Relaxed structures: P43212 Cu2S(100) on Pm-3m Rb3AuO(110)

2 cells of Cu2S(100) on 2 of Rb3AuO(110), with [010] along [1-10]; the film is strained by −1.7% and −2.7% in the plane and +2.8% along its normal. The learned potential PET-MAD placed the film on the substrate, for up to three pairs of terminations. DFT then relaxed up to 6 Å on each side of the interface, with the rest of the substrate held and the rest of the film rigid, and the same atoms of each slab alone.

The interface (12 Au, 96 Cu, 12 O, 36 Rb and 48 S atoms), relaxed in r2SCAN+rVV10:
204
Lattice="0 7.7249 0 -10.9247 0 0 0 0 61.44" pbc="T T F"
Rb -8.191 2.153 6.719
Rb -2.729 2.153 6.719
Rb -10.922 7.263 8.131
Rb -5.46 7.263 8.131
O -8.199 0.12 8.182
O -2.737 0.12 8.182
Au -5.463 3.554 8.48
Au -0.001 3.554 8.48
Rb -8.194 5.566 9.895
Rb -2.731 5.566 9.895
Rb -8.19 1.661 10.398
Rb -2.727 1.661 10.398
Au -5.462 0 12.056
Au 0 0 12.056
O -8.194 3.862 12.056
Rb -5.462 3.862 12.056
O -2.731 3.862 12.056
Rb 0 3.862 12.056
Rb -8.194 1.931 13.987
Rb -2.731 1.931 13.987
Rb -8.194 5.794 13.987
Rb -2.731 5.794 13.987
O -8.194 0 15.919
Rb -5.462 0 15.919
O -2.731 0 15.919
Rb 0 0 15.919
Au -5.462 3.862 15.919
Au 0 3.862 15.919
Rb -8.194 1.931 17.85
Rb -2.731 1.931 17.85
Rb -8.194 5.794 17.85
Rb -2.731 5.794 17.85
Au -5.462 0 19.781
Au 0 0 19.781
O -8.194 3.862 19.781
Rb -5.462 3.862 19.781
O -2.731 3.862 19.781
Rb 0 3.862 19.781
Rb -8.194 1.931 21.712
Rb -2.731 1.931 21.712
Rb -8.194 5.794 21.712
Rb -2.731 5.794 21.712
O -8.194 0 23.643
Rb -5.462 0 23.643
O -2.731 0 23.643
Rb 0 0 23.643
Au -5.462 3.862 23.643
Au 0 3.862 23.643
Rb -2.937 5.595 25.348
Rb -7.991 5.628 25.4
Rb -8.232 1.843 25.78
Rb -2.691 1.825 25.787
Au -5.479 0.019 26.966
Rb -10.919 4.269 27.049
Au -10.9 7.669 27.1
O -2.714 3.982 27.633
O -8.232 3.971 27.694
Rb -5.474 3.282 28.483
Rb -2.922 6.524 28.717
Rb -7.971 6.54 28.838
Cu -2.124 3.461 29.314
Cu -8.817 3.483 29.39
S -0.024 2.397 29.6
Cu -10.9 0.198 29.708
S -0.064 5.81 30.334
S -3.447 4.245 31.031
Cu -1.545 1.749 31.103
S -7.47 4.276 31.087
Cu -9.505 1.796 31.194
S -3.371 0.459 31.416
S -7.729 0.496 31.634
Cu -9.616 4.389 31.702
Cu -9.669 7.005 31.838
Cu -1.39 7.016 31.767
Cu -3.994 2.491 32.274
Cu -3.76 6.093 32.26
Cu -7.255 2.577 32.447
Cu -1.795 4.007 32.439
Cu -7.353 6.053 32.453
Cu -0.048 1.129 33.258
Cu -2.682 0.723 33.508
S -10.841 3.316 33.469
Cu -8.466 0.519 33.734
S -5.442 6.275 33.777
S -0.212 6.693 33.772
S -5.549 2.461 33.913
Cu -4.04 4.247 34.021
Cu -9.238 5.468 34.021
Cu -6.684 4.391 34.319
Cu -6.105 0.439 34.816
Cu -1.82 3.049 34.794
Cu -1.769 6.936 35.358
S -2.785 1.162 35.714
Cu -10.141 3.553 35.678
S -2.785 5.025 35.714
Cu -10.141 7.416 35.678
S -8.239 0.914 35.931
S -8.239 4.777 35.931
Cu -4.641 2.455 35.968
Cu -4.641 6.317 35.968
Cu -7.249 2.841 36.579
Cu -7.249 6.704 36.579
Cu -1.026 0.92 37.122
Cu -1.026 4.782 37.122
Cu -3.559 0.448 37.719
Cu -3.559 4.31 37.719
S 0.001 2.85 37.754
S 0.001 6.713 37.754
Cu -9.059 1.576 38.008
S -5.472 3.102 37.971
Cu -9.059 5.438 38.008
S -5.472 6.964 37.971
Cu -6.45 1.174 38.634
Cu -6.45 5.036 38.634
Cu -1.749 3.096 39.172
Cu -1.749 6.958 39.172
S -2.785 1.162 39.793
Cu -10.141 3.553 39.757
S -2.785 5.025 39.793
Cu -10.141 7.416 39.757
S -8.239 0.914 40.009
Cu -4.641 2.455 40.047
S -8.239 4.777 40.009
Cu -4.641 6.317 40.047
Cu -7.249 2.841 40.658
Cu -7.249 6.704 40.658
Cu -1.026 0.92 41.201
Cu -1.026 4.782 41.201
Cu -3.559 0.448 41.798
S 0.001 2.85 41.833
Cu -3.559 4.31 41.798
S 0.001 6.713 41.833
S -5.472 3.102 42.05
S -5.472 6.964 42.05
Cu -9.059 1.576 42.087
Cu -9.059 5.438 42.087
Cu -6.45 1.174 42.713
Cu -6.45 5.036 42.713
Cu -1.749 3.096 43.251
Cu -1.749 6.958 43.251
Cu -10.141 3.553 43.836
Cu -10.141 7.416 43.836
S -2.785 1.162 43.872
S -2.785 5.025 43.872
S -8.239 0.914 44.088
Cu -4.641 2.455 44.126
S -8.239 4.777 44.088
Cu -4.641 6.317 44.126
Cu -7.249 2.841 44.737
Cu -7.249 6.704 44.737
Cu -1.026 0.92 45.28
Cu -1.026 4.782 45.28
Cu -3.559 0.448 45.877
S 0.001 2.85 45.911
Cu -3.559 4.31 45.877
S 0.001 6.713 45.911
S -5.472 3.102 46.129
S -5.472 6.964 46.129
Cu -9.059 1.576 46.166
Cu -9.059 5.438 46.166
Cu -6.45 1.174 46.792
Cu -6.45 5.036 46.792
Cu -1.749 3.096 47.33
Cu -1.749 6.958 47.33
Cu -10.141 3.553 47.915
Cu -10.141 7.416 47.915
S -2.785 1.162 47.951
S -2.785 5.025 47.951
S -8.239 0.914 48.167
Cu -4.641 2.455 48.205
S -8.239 4.777 48.167
Cu -4.641 6.317 48.205
Cu -7.116 2.829 48.719
Cu -7.116 6.691 48.719
Cu -0.855 1.404 49.154
Cu -0.855 5.267 49.154
Cu -3.364 0.47 50.007
Cu -9.068 1.895 50.01
Cu -3.364 4.332 50.007
Cu -9.068 5.758 50.01
S -0.032 3.325 50.074
S -0.032 7.188 50.074
S -5.522 3.36 50.218
S -5.522 7.223 50.218
Cu -6.63 1.404 51.038
Cu -6.63 5.267 51.038
Cu -1.817 2.625 51.252
Cu -1.817 6.487 51.252
Cu -9.428 3.805 51.622
Cu -9.428 7.667 51.622
Cu -4.292 2.148 51.657
Cu -4.292 6.01 51.657
S -2.541 0.734 52.171
S -2.541 4.596 52.171
S -8.478 1.825 52.301
S -8.478 5.687 52.301
Cu -7.383 3.827 53.087
Cu -7.383 7.689 53.087
Cu -4.28 0.206 53.346
Cu -4.28 4.069 53.346
Cu -5.942 1.956 53.759
Cu -5.942 5.818 53.759
S -5.884 3.86 54.777
S -5.884 7.722 54.777

The strained slab of P43212 Cu2S(100) alone (96 Cu and 48 S atoms), relaxed in r2SCAN+rVV10:
144
Lattice="0 7.7249 0 -10.9247 0 0 0 0 38.4" pbc="T T F"
S -10.868 2.515 6.602
S -0.048 5.933 6.606
Cu -10.921 0.34 6.65
Cu -1.364 4.213 7.295
Cu -9.591 4.387 7.408
Cu -1.485 1.766 8.08
S -3.364 4.404 8.248
S -3.306 0.493 8.304
Cu -9.585 1.636 8.257
S -7.611 4.146 8.347
Cu -1.422 6.864 8.339
S -7.884 0.208 8.539
Cu -9.807 6.672 8.705
Cu -3.958 2.474 9.168
Cu -3.869 6.278 9.307
Cu -7.213 2.167 9.357
Cu -7.387 5.95 9.594
Cu -1.757 3.82 9.709
Cu -9.219 3.623 9.768
Cu -0.219 0.53 10.322
S -0.492 6.052 10.396
Cu -2.877 0.662 10.481
Cu -8.59 0.379 10.682
S -0.065 2.7 10.716
S -5.525 2.518 10.841
S -5.496 6.39 10.841
Cu -3.965 4.268 10.918
Cu -9.386 5.64 11.167
Cu -6.525 4.425 11.502
Cu -6.231 0.572 11.778
Cu -1.819 3.146 12.136
Cu -1.658 6.983 12.111
S -2.813 1.189 12.698
Cu -10.17 3.579 12.662
S -2.813 5.051 12.698
Cu -10.17 7.442 12.662
S -8.267 0.941 12.914
S -8.267 4.803 12.914
Cu -4.67 2.481 12.952
Cu -4.67 6.343 12.952
Cu -7.278 2.868 13.563
Cu -7.278 6.73 13.563
Cu -1.055 0.946 14.106
Cu -1.055 4.809 14.106
Cu -3.588 0.474 14.703
S -0.028 2.877 14.738
Cu -3.588 4.337 14.703
S -0.028 6.739 14.738
Cu -9.088 1.602 14.992
S -5.5 3.128 14.955
Cu -9.088 5.465 14.992
S -5.5 6.991 14.955
Cu -6.479 1.2 15.618
Cu -6.479 5.063 15.618
Cu -1.777 3.122 16.156
Cu -1.777 6.985 16.156
Cu -10.17 3.579 16.741
Cu -10.17 7.442 16.741
S -2.813 1.189 16.777
S -2.813 5.051 16.777
S -8.267 0.941 16.993
Cu -4.67 2.481 17.031
S -8.267 4.803 16.993
Cu -4.67 6.343 17.031
Cu -7.278 2.868 17.642
Cu -7.278 6.73 17.642
Cu -1.055 0.946 18.185
Cu -1.055 4.809 18.185
Cu -3.588 0.474 18.782
S -0.028 2.877 18.816
Cu -3.588 4.337 18.782
S -0.028 6.739 18.816
S -5.5 3.128 19.034
S -5.5 6.991 19.034
Cu -9.088 1.602 19.071
Cu -9.088 5.465 19.071
Cu -6.479 1.2 19.697
Cu -6.479 5.063 19.697
Cu -1.777 3.122 20.235
Cu -1.777 6.985 20.235
Cu -10.17 3.579 20.82
Cu -10.17 7.442 20.82
S -2.813 1.189 20.856
S -2.813 5.051 20.856
S -8.267 0.941 21.072
Cu -4.67 2.481 21.11
S -8.267 4.803 21.072
Cu -4.67 6.343 21.11
Cu -7.278 2.868 21.721
Cu -7.278 6.73 21.721
Cu -1.055 0.946 22.264
Cu -1.055 4.809 22.264
Cu -3.588 0.474 22.861
S -0.028 2.877 22.895
Cu -3.588 4.337 22.861
S -0.028 6.739 22.895
Cu -9.088 1.602 23.15
S -5.5 3.128 23.113
Cu -9.088 5.465 23.15
S -5.5 6.991 23.113
Cu -6.479 1.2 23.776
Cu -6.479 5.063 23.776
Cu -1.777 3.122 24.314
Cu -1.777 6.985 24.314
S -2.813 1.189 24.935
Cu -10.17 3.579 24.899
S -2.813 5.051 24.935
Cu -10.17 7.442 24.899
S -8.267 0.941 25.151
Cu -4.67 2.481 25.189
S -8.267 4.803 25.151
Cu -4.67 6.343 25.189
Cu -7.144 2.855 25.703
Cu -7.144 6.718 25.703
Cu -0.884 1.431 26.138
Cu -0.884 5.293 26.138
Cu -3.392 0.496 26.991
Cu -9.096 1.921 26.994
Cu -3.392 4.358 26.991
Cu -9.096 5.784 26.994
S -0.06 3.352 27.057
S -0.06 7.214 27.057
S -5.55 3.387 27.202
S -5.55 7.249 27.202
Cu -6.659 1.431 28.022
Cu -6.659 5.293 28.022
Cu -1.846 2.651 28.235
Cu -1.846 6.514 28.235
Cu -4.321 2.174 28.641
Cu -9.456 3.831 28.606
Cu -4.321 6.037 28.641
Cu -9.456 7.694 28.606
S -2.57 0.76 29.155
S -2.57 4.623 29.155
S -8.507 1.851 29.285
S -8.507 5.714 29.285
Cu -7.411 3.853 30.071
Cu -7.411 7.715 30.071
Cu -4.309 0.233 30.33
Cu -4.309 4.095 30.33
Cu -5.971 1.982 30.743
Cu -5.971 5.845 30.743
S -5.913 0.024 31.761
S -5.913 3.886 31.761
